Relaxed point defects in Zr3O2 (R-3c)

Each is one defect in a periodic cell, named by the atoms that it adds and removes. Nearby atoms may have rearranged, and its site needn't be the most stable one. Unless it was free, the lattice is the bulk crystal's, which may come from another functional.

One interstitial He atom (HeO24Zr36), relaxed in r2SCAN with the lattice free:
61
Lattice="-8.4112 -4.8512 0.0054 0.0061 -9.7129 0.0055 -2.8069 -1.6232 10.6182" pbc="T T T"
O -5.578 -6.468 0.047
O -8.408 -11.342 0.077
O -2.73 -1.604 0.085
He -0.612 -1.04 0.514
Zr -7.466 -12.951 1.341
Zr -4.667 -11.337 1.334
Zr -7.481 -9.695 1.324
Zr -4.655 -8.107 1.335
Zr -1.863 -6.476 1.333
Zr -4.666 -4.824 1.328
Zr -1.939 -9.609 1.411
Zr -7.275 -6.532 1.427
Zr -1.876 -3.282 1.362
O -5.6 -9.721 2.605
O -8.42 -4.864 2.58
O -2.81 -4.863 2.595
O -5.602 -12.943 2.731
O -8.4 -8.096 2.727
O -2.822 -8.07 2.741
Zr -9.331 -12.951 3.999
Zr -6.533 -11.319 3.989
Zr -9.351 -9.713 3.993
Zr -3.752 -9.717 4.004
Zr -6.531 -8.121 4.009
Zr -9.339 -6.456 3.984
Zr -3.743 -6.464 3.985
Zr -6.552 -4.842 3.992
Zr -3.739 -3.246 3.985
O -5.614 -6.481 5.244
O -2.799 -1.62 5.236
O -8.405 -11.329 5.263
O -8.414 -14.56 5.379
O -5.611 -9.718 5.389
O -2.798 -4.854 5.373
Zr -7.484 -12.939 6.643
Zr -4.652 -11.333 6.627
Zr -1.868 -9.72 6.646
Zr -4.676 -8.081 6.639
Zr -7.466 -6.476 6.629
Zr -1.86 -6.473 6.64
Zr -4.681 -4.881 6.612
Zr -1.859 -3.23 6.622
Zr -7.481 -9.729 6.657
O -8.407 -8.085 7.895
O -2.802 -8.077 7.906
O -5.616 -3.25 7.876
O -8.416 -11.328 8.049
O -2.787 -11.316 7.995
O -5.606 -6.472 8.023
Zr -3.751 -3.251 9.147
Zr -9.349 -12.945 9.306
Zr -6.522 -11.349 9.288
Zr -9.338 -9.693 9.298
Zr -3.736 -9.7 9.283
Zr -6.55 -8.092 9.294
Zr -9.327 -6.475 9.283
Zr -3.732 -6.479 9.304
Zr -6.532 -4.845 9.291
O -5.61 -9.71 10.549
O -8.415 -4.857 10.558
O -2.832 -4.751 10.586

One O vacancy (O23Zr36), relaxed in r2SCAN:
59
Lattice="-2.8013 -8.0866 5.2886 -8.4038 1.6173 5.2886 -8.4038 -1.6173 -5.2886" pbc="T T T"
Zr -9.355 -6.49 -1.308
Zr -9.331 -3.245 -1.345
Zr -12.157 -1.616 -1.316
Zr -6.53 -1.604 -1.348
O -11.214 -3.227 -0.063
O -5.603 -3.248 -0.071
O -8.403 -1.619 -0.009
O -11.233 -6.478 0.07
O -14.002 -1.591 0.078
O -2.78 -1.635 0.07
Zr -13.09 -6.476 1.341
Zr -7.465 -6.474 1.319
Zr -10.274 -4.834 1.315
Zr -4.676 -4.842 1.324
Zr -13.06 -3.234 1.328
Zr -7.456 -3.226 1.307
Zr -10.266 -1.632 1.307
Zr -4.683 -1.63 1.313
Zr -13.065 0.02 1.342
Zr -7.479 0.003 1.305
Zr -10.245 -8.03 1.372
Zr -15.843 -1.664 1.373
Zr -1.928 -0.006 1.368
O -14.017 -4.852 2.584
O -2.804 -4.86 2.582
O -8.396 -4.839 2.587
O -11.187 0.002 2.578
O -5.613 -0.007 2.584
O -14.048 -8.078 2.713
O -8.365 -8.054 2.718
O -16.802 -3.28 2.72
O -11.195 -3.236 2.706
O -5.612 -3.225 2.709
Zr -12.149 -8.093 3.94
Zr -6.51 -8.088 3.981
Zr -14.948 -6.461 3.978
Zr -9.326 -6.459 3.969
Zr -3.729 -6.461 3.957
Zr -12.147 -4.853 3.961
Zr -6.546 -4.843 3.977
Zr -14.936 -3.245 3.969
Zr -9.332 -3.242 3.975
Zr -3.735 -3.243 3.967
Zr -12.126 -1.608 3.964
Zr -6.535 -1.601 3.985
Zr -9.347 0 3.962
O -16.822 -6.504 5.242
O -11.194 -6.467 5.213
O -5.569 -6.454 5.239
O -8.428 -1.596 5.246
O -13.999 -4.848 5.345
O -8.411 -4.854 5.356
Zr -13.053 -6.477 6.597
Zr -7.468 -6.467 6.607
Zr -10.286 -4.864 6.612
Zr -7.485 -3.232 6.61
Zr -10.263 -1.627 6.63
O -11.211 -6.478 7.985
Zr -9.343 -6.487 9.249
